Relaxed structures from a DFT study of NiCl adsorbed on Si-terminated NiSi2(111)

They can include metastable forms and reference structures, such as a clean host or a free molecule. Learned potentials proposed many of the starting structures, and made any amorphous part.

A slab (ClNi37Si72), relaxed in rev-vdW-DF2 with the first 54 atoms held:
110
Lattice="11.5344 0 0 -5.7672 9.9891 0 0 0 27.5" pbc="T T F"
Si 0 2.22 6
Si 3.845 2.22 6
Si 7.69 2.22 6
Si -1.922 5.55 6
Si 1.922 5.55 6
Si 5.767 5.55 6
Si -3.845 8.879 6
Si 0 8.879 6
Si 3.845 8.879 6
Ni 1.922 1.11 6.785
Ni 5.767 1.11 6.785
Ni 9.612 1.11 6.785
Ni 0 4.44 6.785
Ni 3.845 4.44 6.785
Ni 7.69 4.44 6.785
Ni -1.922 7.769 6.785
Ni 1.922 7.769 6.785
Ni 5.767 7.769 6.785
Si 0 0 7.57
Si 3.845 0 7.57
Si 7.69 0 7.57
Si -1.922 3.33 7.57
Si 1.922 3.33 7.57
Si 5.767 3.33 7.57
Si -3.845 6.659 7.57
Si 0 6.659 7.57
Si 3.845 6.659 7.57
Si 1.922 1.11 9.139
Si 5.767 1.11 9.139
Si 9.612 1.11 9.139
Si 0 4.44 9.139
Si 3.845 4.44 9.139
Si 7.69 4.44 9.139
Si -1.922 7.769 9.139
Si 1.922 7.769 9.139
Si 5.767 7.769 9.139
Ni 0 0 9.924
Ni 3.845 0 9.924
Ni 7.69 0 9.924
Ni -1.922 3.33 9.924
Ni 1.922 3.33 9.924
Ni 5.767 3.33 9.924
Ni -3.845 6.659 9.924
Ni 0 6.659 9.924
Ni 3.845 6.659 9.924
Si 0 2.22 10.709
Si 3.845 2.22 10.709
Si 7.69 2.22 10.709
Si -1.922 5.55 10.709
Si 1.922 5.55 10.709
Si 5.767 5.55 10.709
Si -3.845 8.879 10.709
Si 0 8.879 10.709
Si 3.845 8.879 10.709
Si -1.895 3.311 12.275
Si 1.953 3.3 12.267
Si 5.805 3.313 12.275
Si 0.02 6.65 12.262
Si 3.888 6.649 12.263
Si -3.811 6.651 12.276
Si -5.732 9.967 12.28
Si -1.891 9.97 12.28
Si 1.956 9.974 12.279
Ni 1.954 5.536 12.997
Ni 0.034 2.199 13.061
Ni 3.88 2.203 13.06
Ni 7.723 2.201 13.068
Ni -1.89 5.535 13.067
Ni 5.805 5.539 13.067
Ni -3.807 8.865 13.096
Ni 0.034 8.856 13.074
Ni 3.881 8.854 13.073
Si 0.037 4.419 13.837
Si 3.882 4.421 13.835
Si 1.961 1.103 13.884
Si 5.803 1.09 13.856
Si 9.649 1.089 13.857
Si 7.726 4.42 13.857
Si -1.885 7.748 13.888
Si 1.96 7.749 13.855
Si 5.807 7.75 13.888
Si 1.976 5.518 15.269
Si 0.047 2.181 15.455
Si 3.908 2.179 15.451
Si 7.746 2.195 15.453
Si -1.861 5.523 15.453
Si 5.817 5.523 15.452
Si 0.046 8.835 15.46
Si 3.909 8.833 15.462
Si -3.789 8.853 15.481
Ni 0.06 4.406 16.122
Ni 3.895 4.404 16.121
Ni 1.979 1.086 16.2
Ni 5.826 1.072 16.163
Ni 9.664 1.071 16.163
Ni 7.746 4.41 16.163
Ni -1.87 7.737 16.216
Ni 1.976 7.74 16.157
Ni 5.827 7.736 16.218
Si -1.856 3.306 16.902
Si 5.808 3.307 16.897
Si -3.79 6.613 16.9
Si -5.714 9.971 16.922
Si -1.865 9.97 16.921
Si 1.975 9.964 16.877
Si 1.978 3.268 16.991
Si 0.019 6.64 16.974
Si 3.933 6.64 16.971
Ni 1.975 5.573 17.483
Cl 1.959 3.717 19.154

A slab (ClNi37Si72), relaxed in rev-vdW-DF2 with the first 54 atoms held:
110
Lattice="11.5344 0 0 -5.7672 9.9891 0 0 0 27.5" pbc="T T F"
Si 0 2.22 6
Si 3.845 2.22 6
Si 7.69 2.22 6
Si -1.922 5.55 6
Si 1.922 5.55 6
Si 5.767 5.55 6
Si -3.845 8.879 6
Si 0 8.879 6
Si 3.845 8.879 6
Ni 1.922 1.11 6.785
Ni 5.767 1.11 6.785
Ni 9.612 1.11 6.785
Ni 0 4.44 6.785
Ni 3.845 4.44 6.785
Ni 7.69 4.44 6.785
Ni -1.922 7.769 6.785
Ni 1.922 7.769 6.785
Ni 5.767 7.769 6.785
Si 0 0 7.57
Si 3.845 0 7.57
Si 7.69 0 7.57
Si -1.922 3.33 7.57
Si 1.922 3.33 7.57
Si 5.767 3.33 7.57
Si -3.845 6.659 7.57
Si 0 6.659 7.57
Si 3.845 6.659 7.57
Si 1.922 1.11 9.139
Si 5.767 1.11 9.139
Si 9.612 1.11 9.139
Si 0 4.44 9.139
Si 3.845 4.44 9.139
Si 7.69 4.44 9.139
Si -1.922 7.769 9.139
Si 1.922 7.769 9.139
Si 5.767 7.769 9.139
Ni 0 0 9.924
Ni 3.845 0 9.924
Ni 7.69 0 9.924
Ni -1.922 3.33 9.924
Ni 1.922 3.33 9.924
Ni 5.767 3.33 9.924
Ni -3.845 6.659 9.924
Ni 0 6.659 9.924
Ni 3.845 6.659 9.924
Si 0 2.22 10.709
Si 3.845 2.22 10.709
Si 7.69 2.22 10.709
Si -1.922 5.55 10.709
Si 1.922 5.55 10.709
Si 5.767 5.55 10.709
Si -3.845 8.879 10.709
Si 0 8.879 10.709
Si 3.845 8.879 10.709
Si -1.885 3.31 12.28
Si 1.946 3.304 12.277
Si 5.798 3.315 12.275
Si -3.815 6.637 12.278
Si 0.032 6.628 12.263
Si 3.879 6.635 12.275
Si -5.734 9.971 12.279
Si -1.904 9.977 12.262
Si 1.965 9.977 12.267
Ni 0.029 8.859 12.997
Ni 0.031 2.193 13.096
Ni 3.874 2.199 13.066
Ni 7.726 2.2 13.06
Ni -1.881 5.53 13.072
Ni 1.951 5.522 13.067
Ni 5.801 5.529 13.068
Ni -3.806 8.86 13.073
Ni 3.878 8.857 13.059
Si 5.805 1.089 13.837
Si 1.958 7.746 13.835
Si 1.961 1.087 13.887
Si 9.638 1.079 13.885
Si 0.037 4.414 13.887
Si 3.88 4.418 13.857
Si 7.728 4.418 13.856
Si -1.884 7.747 13.854
Si 5.804 7.748 13.856
Si 0.059 8.849 15.269
Si 3.914 8.842 15.45
Si 0.051 2.183 15.482
Si 3.899 2.18 15.453
Si 7.748 2.198 15.453
Si -1.849 5.517 15.461
Si 1.971 5.519 15.452
Si 5.819 5.511 15.454
Si -3.782 8.86 15.46
Ni 5.827 1.075 16.122
Ni 1.981 7.741 16.12
Ni 1.978 1.079 16.215
Ni 9.661 1.071 16.202
Ni 0.059 4.403 16.216
Ni 3.899 4.406 16.163
Ni 7.752 4.413 16.163
Ni -1.866 7.737 16.155
Ni 5.832 7.736 16.163
Si -1.879 3.291 16.921
Si 1.992 3.305 16.901
Si 5.823 3.284 16.901
Si -3.794 6.626 16.878
Si 3.888 6.634 16.897
Si -5.721 9.947 16.921
Si 0.061 6.592 16.971
Si -1.895 9.98 16.974
Si 2.003 9.97 16.99
Ni 0.008 8.821 17.483
Cl 1.599 9.746 19.157
